Relaxed structures from a DFT study of the gas-phase reaction MoOCl4 + SiCl(OSiH3)3 → Mo(OSi(OSiH3)3)Cl5; second reactant: a molecular model of a chloride, surface modeled: silica

They can include metastable forms and fragments. Learned potentials proposed many of the starting structures.

A free molecule (5 Cl, 9 H, 1 Mo, 4 O and 4 Si atoms, singlet), relaxed in ωB97X-D3(BJ):
23
pbc="F F F"
Mo -2.372 0.985 -0.208
Cl -0.866 1.275 -1.992
Cl -1.374 2.607 1.05
Cl -3.896 0.71 1.44
Cl -3.521 -0.57 -1.399
Cl -3.52 2.646 -1.255
O -1.154 -0.186 0.363
Si 0.462 -0.695 0.356
O 0.681 -1.588 -0.943
Si 0.416 -1.859 -2.551
H 0.939 -3.216 -2.84
H 1.151 -0.856 -3.354
H -1.035 -1.804 -2.837
O 1.365 0.623 0.433
Si 2.116 1.793 -0.464
H 2.38 1.28 -1.829
H 1.275 3.009 -0.508
H 3.399 2.089 0.217
O 0.619 -1.571 1.69
Si 0.715 -1.236 3.307
H 2.109 -0.869 3.653
H 0.309 -2.456 4.042
H -0.197 -0.11 3.627
